Relaxed surfaces of ScAl7P8 (P-4m2)

Miller indices refer to the conventional cell with roughly a = 3.9 Å, c = 22.3 Å. A slab's termination, or an adsorbate's site, needn't be the most stable one. Unless it was free, the lattice is the bulk crystal's, which may come from another functional.

A (100) slab (21 Al, 24 P and 3 Sc atoms), relaxed in r2SCAN with the first 16 atoms held:
48
Lattice="3.8969 0 0 0 22.3346 0 0 0 24.6422" pbc="T T F"
Sc 0 0 11.347
P 1.948 1.633 11.347
Al 0 5.721 11.347
P 1.948 7.083 11.347
Al 0 11.167 11.347
P 1.948 12.529 11.347
Al 0 16.614 11.347
P 1.948 17.975 11.347
Al 1.948 2.993 13.295
P 0 4.36 13.295
Al 1.948 8.444 13.295
P 0 9.806 13.295
Al 1.948 13.891 13.295
P 0 15.252 13.295
Al 1.948 19.342 13.295
P 0 20.702 13.295
P 1.948 7.19 7.318
P 1.948 12.648 7.314
P 1.948 18.135 7.315
Sc 0 0.045 7.439
P 1.948 1.528 7.45
Al 0 6.084 7.917
Al 0 11.542 7.903
Al 0 17.024 7.897
Al 1.948 2.915 9.343
Al 1.948 8.41 9.341
Al 1.948 13.868 9.34
P 0 4.299 9.403
P 0 9.773 9.414
P 0 15.239 9.4
Al 1.948 19.352 9.372
P 0 20.71 9.363
P 1.948 1.58 15.236
P 1.948 7.054 15.228
P 1.948 12.496 15.226
P 1.948 17.936 15.222
Al 0 5.693 15.295
Al 0 11.135 15.301
Al 0 16.578 15.304
Sc 0 22.262 15.382
Al 1.948 3.375 16.716
Al 1.948 8.82 16.744
Al 1.948 14.263 16.745
Al 1.948 19.674 16.777
P 0 4.478 17.323
P 0 9.925 17.331
P 0 15.364 17.333
P 0 20.739 17.421

A (118) slab (42 Al, 48 P and 6 Sc atoms), relaxed in r2SCAN:
96
Lattice="5.511 0 0 0 31.3812 0 0 0 25.0384" pbc="T T F"
P 4.126 9.847 7.367
P 4.44 13.881 7.356
P 4.073 2.137 7.531
P 4.09 5.992 7.502
Sc 0.075 16.096 7.507
P 4.017 18.054 7.506
P 4.047 21.935 7.51
P 4.058 25.793 7.52
P 4.064 29.656 7.527
Al 5.254 11.793 7.945
Al 5.18 0.204 8.143
Al 5.199 4.066 8.133
Al 5.228 7.929 8.058
Al 5.138 19.989 8.106
Al 5.167 23.86 8.133
Al 5.173 27.722 8.136
Sc 2.891 14.043 9.334
Al 2.889 9.874 9.39
P 1.564 11.843 9.391
Al 2.83 2.141 9.54
Al 2.854 6.008 9.517
Al 2.83 18.015 9.542
Al 2.799 21.904 9.519
Al 2.815 25.785 9.528
Al 2.821 29.654 9.536
P 1.448 0.208 9.649
P 1.461 4.08 9.644
P 1.488 7.95 9.576
P 1.415 16.119 9.619
P 1.428 19.96 9.611
P 1.437 23.849 9.635
P 1.44 27.72 9.643
P 4.252 9.922 11.371
P 4.179 2.145 11.531
P 4.191 6.027 11.519
Al 0.09 7.964 11.535
Sc 0.143 12.056 11.524
P 4.187 18.037 11.521
P 4.165 21.906 11.504
P 4.167 25.781 11.517
P 4.169 29.655 11.527
Al 0.052 0.208 11.597
Al 0.059 4.084 11.59
P 4.189 14.149 11.553
Al 0.052 16.087 11.575
Al 0.055 19.976 11.574
Al 0.043 23.843 11.582
Al 0.045 27.718 11.591
Al 2.815 18.03 13.448
Al 2.808 21.905 13.441
Al 2.801 25.777 13.448
P 1.409 0.208 13.534
Al 2.811 2.138 13.464
P 1.431 4.077 13.517
Al 2.807 6.027 13.463
P 1.433 7.965 13.486
Sc 2.899 10.058 13.515
Al 2.846 14.15 13.503
P 1.435 16.087 13.519
P 1.423 19.969 13.508
P 1.413 23.84 13.512
P 1.412 27.714 13.521
Al 2.798 29.652 13.457
P 1.497 12.192 13.667
P 4.183 2.154 15.427
P 4.17 5.995 15.419
P 4.217 18.034 15.394
P 4.203 21.906 15.389
P 4.196 25.775 15.396
P 4.193 29.646 15.404
Al 0.044 0.209 15.52
Al 0.074 4.099 15.496
P 4.243 14.164 15.463
Al 0.099 16.106 15.521
Al 0.074 19.973 15.498
Al 0.065 23.841 15.503
Al 0.06 27.71 15.51
P 4.319 10.271 15.647
Al 0.133 12.24 15.648
Sc 0.135 8.071 15.704
Al 2.382 2.125 16.933
Al 2.443 18.048 16.905
Al 2.425 21.909 16.896
Al 2.417 25.772 16.902
Al 2.411 29.635 16.905
Al 2.472 14.184 16.98
Al 2.498 10.32 17.093
P 1.291 0.179 17.528
P 1.261 4.06 17.532
Sc 2.83 6.018 17.532
P 1.335 16.122 17.536
P 1.318 19.976 17.507
P 1.308 23.838 17.511
P 1.302 27.702 17.519
P 1.684 8.233 17.683
P 1.371 12.267 17.672

A (201) slab (42 Al, 48 P and 6 Sc atoms), relaxed in r2SCAN with the first 36 atoms held:
96
Lattice="3.8969 0 0 0 44.8389 0 0 0 26.4281" pbc="T T F"
Al 0 27.611 11.095
P 1.948 28.967 11.214
Al 1.948 7.904 11.332
P 0 9.261 11.45
Al 0 33.036 11.569
P 1.948 34.393 11.687
Al 1.948 13.33 11.805
P 0 14.686 11.924
Al 0 38.462 12.042
P 1.948 39.818 12.16
Al 1.948 18.761 12.279
P 0 20.116 12.397
Sc 0 44.162 12.539
P 1.948 0.949 12.681
Al 1.948 24.723 12.799
P 0 26.085 12.918
Al 0 5.022 13.037
P 1.948 6.378 13.155
Al 1.948 30.154 13.273
P 0 31.511 13.392
Al 0 10.448 13.51
P 1.948 11.804 13.628
Al 1.948 35.58 13.747
P 0 36.937 13.865
Al 0 15.873 13.983
P 1.948 17.23 14.102
Al 1.948 41.011 14.22
P 0 42.366 14.339
Sc 0 21.573 14.48
P 1.948 23.199 14.622
Al 1.948 2.135 14.741
P 0 3.497 14.859
Al 0 27.272 14.978
P 1.948 28.628 15.096
Al 1.948 7.565 15.214
P 0 8.922 15.333
P 0 9.779 7.422
P 1.948 34.971 7.637
Al 1.948 8.675 7.9
P 0 15.16 7.905
Al 0 33.865 8.1
P 1.948 40.336 8.149
P 0 20.517 8.285
Al 1.948 14.025 8.394
Al 0 39.19 8.632
P 1.948 1.23 8.7
Sc 0 44.567 8.66
Al 1.948 19.404 8.839
P 0 26.609 8.949
P 1.948 6.692 9.156
Al 1.948 25.434 9.443
P 0 31.881 9.351
Al 0 5.514 9.624
Al 0 10.788 9.598
P 1.948 12.12 9.744
Al 1.948 30.718 9.806
Al 1.948 35.933 9.839
Al 0 16.19 10.049
P 0 37.274 9.97
P 1.948 17.531 10.23
Al 1.948 41.363 10.32
P 0 42.723 10.398
Sc 0 21.856 10.456
P 1.948 23.497 10.718
Al 1.948 2.312 10.772
P 0 3.716 10.978
P 1.948 34.008 15.498
Al 0 32.627 15.562
Al 1.948 12.952 15.765
P 0 14.322 15.788
Al 0 38.072 16.008
P 1.948 39.433 16.008
Al 1.948 18.424 16.201
P 0 19.769 16.31
P 1.948 0.566 16.538
Sc 0 43.767 16.567
Al 1.948 24.347 16.732
P 0 25.705 16.788
Al 0 4.881 16.94
P 1.948 6.179 17.04
Al 0 10.519 17.009
Al 1.948 29.966 17.219
Al 1.948 35.601 17.194
P 0 31.264 17.38
Al 0 15.961 17.454
P 1.948 11.582 17.678
Al 1.948 41.036 17.715
P 0 36.657 17.884
Al 1.948 2.341 18.11
P 1.948 17.013 18.128
Sc 0 21.264 18.385
P 1.948 22.736 18.447
Al 0 27.429 18.388
P 0 42.031 18.443
P 0 3.346 18.785
P 1.948 28.431 19.058

A (101) slab (21 Al, 24 P and 3 Sc atoms), relaxed in r2SCAN with the first 18 atoms held:
48
Lattice="3.8969 0 0 0 22.672 0 0 0 26.1354" pbc="T T F"
P 0 14.69 11.008
Al 0 4.966 11.289
P 1.948 6.307 11.523
Al 1.948 18.719 11.711
P 0 20.059 11.944
Al 0 10.331 12.225
P 1.948 11.673 12.459
Al 1.948 1.943 12.739
P 0 3.29 12.974
Al 0 15.697 13.161
P 1.948 17.038 13.395
Al 1.948 7.314 13.676
P 0 8.655 13.91
Sc 0 21.332 14.144
P 1.948 0.269 14.425
Al 1.948 12.679 14.613
P 0 14.02 14.847
Al 0 4.296 15.128
P 1.948 7.184 7.543
P 0 20.918 7.768
Al 0 6.042 7.928
Al 1.948 19.866 8.324
P 1.948 12.5 8.49
Al 0 11.31 8.883
P 0 3.962 9.012
Al 1.948 2.759 9.406
P 1.948 17.759 9.403
Al 1.948 7.984 9.806
Al 0 16.577 9.761
P 0 9.302 10.061
Sc 0 21.904 10.142
P 1.948 0.852 10.573
Al 1.948 13.317 10.719
P 1.948 5.629 15.293
Al 1.948 18.025 15.627
P 0 19.37 15.743
Al 0 9.636 16.142
P 1.948 10.974 16.266
Al 1.948 1.388 16.61
P 0 2.701 16.806
Al 1.948 7.078 17.121
Al 0 15.154 17.083
P 1.948 16.447 17.304
P 0 8.052 17.895
Sc 0 20.685 17.934
Al 1.948 12.529 18.04
P 1.948 22.157 18.025
P 0 13.474 18.793

A (100) slab (42 Al, 48 P and 6 Sc atoms), relaxed in r2SCAN with the first 48 atoms held:
96
Lattice="3.8969 0 0 0 44.6692 0 0 0 26.5907" pbc="T T F"
Al 1.948 2.993 11.347
P 0 4.36 11.347
Al 1.948 8.444 11.347
P 0 9.806 11.347
Al 1.948 13.891 11.347
P 0 15.252 11.347
Al 1.948 19.342 11.347
P 0 20.702 11.347
Al 1.948 25.327 11.347
P 0 26.694 11.347
Al 1.948 30.779 11.347
P 0 32.14 11.347
Al 1.948 36.225 11.347
P 0 37.587 11.347
Al 1.948 41.677 11.347
P 0 43.037 11.347
Sc 0 0 13.295
P 1.948 1.633 13.295
Al 0 5.721 13.295
P 1.948 7.083 13.295
Al 0 11.167 13.295
P 1.948 12.529 13.295
Al 0 16.614 13.295
P 1.948 17.975 13.295
Sc 0 22.335 13.295
P 1.948 23.967 13.295
Al 0 28.056 13.295
P 1.948 29.417 13.295
Al 0 33.502 13.295
P 1.948 34.864 13.295
Al 0 38.948 13.295
P 1.948 40.31 13.295
Al 1.948 2.993 15.244
P 0 4.36 15.244
Al 1.948 8.444 15.244
P 0 9.806 15.244
Al 1.948 13.891 15.244
P 0 15.252 15.244
Al 1.948 19.342 15.244
P 0 20.702 15.244
Al 1.948 25.327 15.244
P 0 26.694 15.244
Al 1.948 30.779 15.244
P 0 32.14 15.244
Al 1.948 36.225 15.244
P 0 37.587 15.244
Al 1.948 41.677 15.244
P 0 43.037 15.244
P 0 20.76 7.239
P 0 4.418 7.349
P 0 9.933 7.309
P 0 15.364 7.313
Al 1.948 3.341 7.948
Al 1.948 8.84 7.892
Al 1.948 14.28 7.898
Al 1.948 19.734 7.875
Al 0 11.15 9.347
Al 0 16.611 9.334
Sc 0 22.392 9.276
P 1.948 29.593 9.299
P 1.948 35.034 9.292
P 1.948 40.51 9.265
P 1.948 1.464 9.371
Al 0 5.704 9.363
P 1.948 7.055 9.395
P 1.948 12.5 9.414
P 1.948 17.946 9.419
Sc 0 44.533 9.374
P 1.948 23.925 9.531
Al 0 33.917 9.847
Al 0 28.475 9.863
Al 0 39.373 9.852
Al 0 6.141 16.727
Al 0 11.582 16.743
Al 0 17.038 16.738
P 1.948 1.591 17.059
Sc 0 22.198 17.216
P 1.948 23.799 17.22
Al 0 28.039 17.227
P 1.948 29.389 17.196
Al 0 33.485 17.244
P 1.948 34.835 17.177
P 1.948 40.281 17.171
Sc 0 0.058 17.315
P 1.948 7.259 17.292
P 1.948 12.699 17.299
P 1.948 18.175 17.326
Al 0 38.946 17.257
Al 1.948 25.676 18.642
Al 1.948 31.175 18.699
Al 1.948 36.615 18.692
Al 1.948 42.069 18.716
P 0 26.752 19.241
P 0 32.267 19.281
P 0 37.699 19.278
P 0 43.095 19.351
